Relaxed structures from a DFT study of CF3 adsorbed on Cu(111)

They can include metastable forms and reference structures, such as a clean host or a free molecule. Learned potentials proposed many of the starting structures, and made any amorphous part.

A slab (CCu64F3), relaxed in rev-vdW-DF2 with the first 32 atoms held:
68
Lattice="10.2041 0 0 -5.102 8.837 0 0 0 22.5" pbc="T T F"
Cu 1.276 0.736 6
Cu 3.826 0.736 6
Cu 6.378 0.736 6
Cu 8.929 0.736 6
Cu 0 2.946 6
Cu 2.551 2.946 6
Cu 5.102 2.946 6
Cu 7.653 2.946 6
Cu -1.276 5.155 6
Cu 1.275 5.155 6
Cu 3.826 5.155 6
Cu 6.378 5.155 6
Cu -2.551 7.364 6
Cu 0 7.364 6
Cu 2.551 7.364 6
Cu 5.102 7.364 6
Cu 0 0 8.083
Cu 2.551 0 8.083
Cu 5.102 0 8.083
Cu 7.653 0 8.083
Cu -1.276 2.209 8.083
Cu 1.275 2.209 8.083
Cu 3.826 2.209 8.083
Cu 6.378 2.209 8.083
Cu -2.551 4.418 8.083
Cu 0 4.418 8.083
Cu 2.551 4.418 8.083
Cu 5.102 4.418 8.083
Cu -3.827 6.628 8.083
Cu -1.276 6.628 8.083
Cu 1.276 6.628 8.083
Cu 3.826 6.628 8.083
Cu -0.028 1.492 10.145
Cu 7.617 1.491 10.149
Cu -1.307 3.7 10.144
Cu 1.246 3.696 10.149
Cu 3.795 3.695 10.149
Cu 6.346 3.697 10.145
Cu -2.58 5.912 10.148
Cu -0.034 5.912 10.146
Cu 2.52 5.909 10.147
Cu 5.072 5.909 10.147
Cu -3.852 8.12 10.149
Cu 1.241 8.121 10.149
Cu 3.796 8.119 10.147
Cu 2.538 1.482 10.17
Cu 5.054 1.482 10.17
Cu -1.309 8.138 10.17
Cu 1.219 0.753 12.191
Cu 6.36 0.757 12.2
Cu 8.893 0.758 12.205
Cu -0.041 2.968 12.203
Cu 2.509 2.985 12.2
Cu 5.075 2.988 12.191
Cu 7.619 2.97 12.204
Cu -1.313 5.172 12.204
Cu 1.238 5.176 12.205
Cu 3.791 5.182 12.206
Cu 6.341 5.176 12.209
Cu -2.6 7.368 12.199
Cu -0.026 7.369 12.192
Cu 2.52 7.382 12.205
Cu 5.061 7.382 12.206
Cu 3.793 0.757 12.346
C 3.777 0.769 14.336
F 5.035 0.809 14.897
F 3.111 1.846 14.88
F -1.928 8.498 14.889

A slab (CCu64F3), relaxed in rev-vdW-DF2 with the first 32 atoms held:
68
Lattice="10.2041 0 0 -5.102 8.837 0 0 0 22.5" pbc="T T F"
Cu 1.276 0.736 6
Cu 3.826 0.736 6
Cu 6.378 0.736 6
Cu 8.929 0.736 6
Cu 0 2.946 6
Cu 2.551 2.946 6
Cu 5.102 2.946 6
Cu 7.653 2.946 6
Cu -1.276 5.155 6
Cu 1.275 5.155 6
Cu 3.826 5.155 6
Cu 6.378 5.155 6
Cu -2.551 7.364 6
Cu 0 7.364 6
Cu 2.551 7.364 6
Cu 5.102 7.364 6
Cu 0 0 8.083
Cu 2.551 0 8.083
Cu 5.102 0 8.083
Cu 7.653 0 8.083
Cu -1.276 2.209 8.083
Cu 1.275 2.209 8.083
Cu 3.826 2.209 8.083
Cu 6.378 2.209 8.083
Cu -2.551 4.418 8.083
Cu 0 4.418 8.083
Cu 2.551 4.418 8.083
Cu 5.102 4.418 8.083
Cu -3.827 6.628 8.083
Cu -1.276 6.628 8.083
Cu 1.276 6.628 8.083
Cu 3.826 6.628 8.083
Cu -0.026 1.492 10.149
Cu 5.068 1.494 10.149
Cu 7.623 1.491 10.146
Cu -1.304 3.701 10.145
Cu 6.342 3.7 10.149
Cu -2.583 5.91 10.144
Cu -0.029 5.905 10.149
Cu 2.52 5.904 10.149
Cu 5.071 5.907 10.144
Cu -3.855 8.122 10.148
Cu -1.309 8.121 10.146
Cu 1.244 8.118 10.146
Cu 3.796 8.118 10.147
Cu 2.517 1.51 10.17
Cu 1.262 3.691 10.17
Cu 3.778 3.691 10.17
Cu 1.227 0.74 12.199
Cu 3.801 0.741 12.191
Cu 6.346 0.754 12.205
Cu 8.887 0.754 12.206
Cu -0.056 2.963 12.191
Cu 5.084 2.966 12.2
Cu 7.617 2.967 12.205
Cu -1.316 5.177 12.203
Cu 1.233 5.194 12.2
Cu 3.8 5.197 12.191
Cu 6.343 5.179 12.204
Cu -2.588 7.381 12.204
Cu -0.038 7.385 12.205
Cu 2.515 7.391 12.206
Cu 5.065 7.385 12.208
Cu 2.517 2.966 12.347
C 2.499 2.973 14.337
F 1.861 1.882 14.886
F 3.756 2.974 14.899
F 1.864 4.069 14.882

A slab (CCu64F3), relaxed in rev-vdW-DF2 with the first 32 atoms held:
68
Lattice="10.2041 0 0 -5.102 8.837 0 0 0 22.5" pbc="T T F"
Cu 1.276 0.736 6
Cu 3.826 0.736 6
Cu 6.378 0.736 6
Cu 8.929 0.736 6
Cu 0 2.946 6
Cu 2.551 2.946 6
Cu 5.102 2.946 6
Cu 7.653 2.946 6
Cu -1.276 5.155 6
Cu 1.275 5.155 6
Cu 3.826 5.155 6
Cu 6.378 5.155 6
Cu -2.551 7.364 6
Cu 0 7.364 6
Cu 2.551 7.364 6
Cu 5.102 7.364 6
Cu 0 0 8.083
Cu 2.551 0 8.083
Cu 5.102 0 8.083
Cu 7.653 0 8.083
Cu -1.276 2.209 8.083
Cu 1.275 2.209 8.083
Cu 3.826 2.209 8.083
Cu 6.378 2.209 8.083
Cu -2.551 4.418 8.083
Cu 0 4.418 8.083
Cu 2.551 4.418 8.083
Cu 5.102 4.418 8.083
Cu -3.827 6.628 8.083
Cu -1.276 6.628 8.083
Cu 1.276 6.628 8.083
Cu 3.826 6.628 8.083
Cu 2.515 1.492 10.147
Cu 5.074 1.492 10.147
Cu -1.307 3.695 10.149
Cu 1.243 3.697 10.146
Cu 3.794 3.7 10.143
Cu 6.347 3.696 10.147
Cu -2.582 5.909 10.147
Cu -0.031 5.909 10.147
Cu 2.521 5.912 10.146
Cu 5.068 5.913 10.148
Cu -3.862 8.121 10.149
Cu -1.307 8.119 10.147
Cu 1.248 8.121 10.149
Cu -0.049 1.483 10.17
Cu 7.639 1.481 10.17
Cu 3.793 8.138 10.17
Cu 1.258 0.755 12.195
Cu 3.79 0.758 12.206
Cu 6.321 0.752 12.196
Cu -0.029 2.988 12.195
Cu 2.517 2.97 12.203
Cu 5.061 2.969 12.201
Cu 7.611 2.986 12.195
Cu -1.312 5.182 12.208
Cu 1.238 5.176 12.209
Cu 3.788 5.172 12.203
Cu 6.34 5.176 12.206
Cu -2.583 7.382 12.206
Cu -0.042 7.382 12.208
Cu 2.499 7.368 12.195
Cu 5.077 7.37 12.196
Cu 8.895 0.756 12.347
C 8.887 0.76 14.338
F -0.242 1.421 14.89
F 7.777 1.361 14.887
F 3.818 8.335 14.89
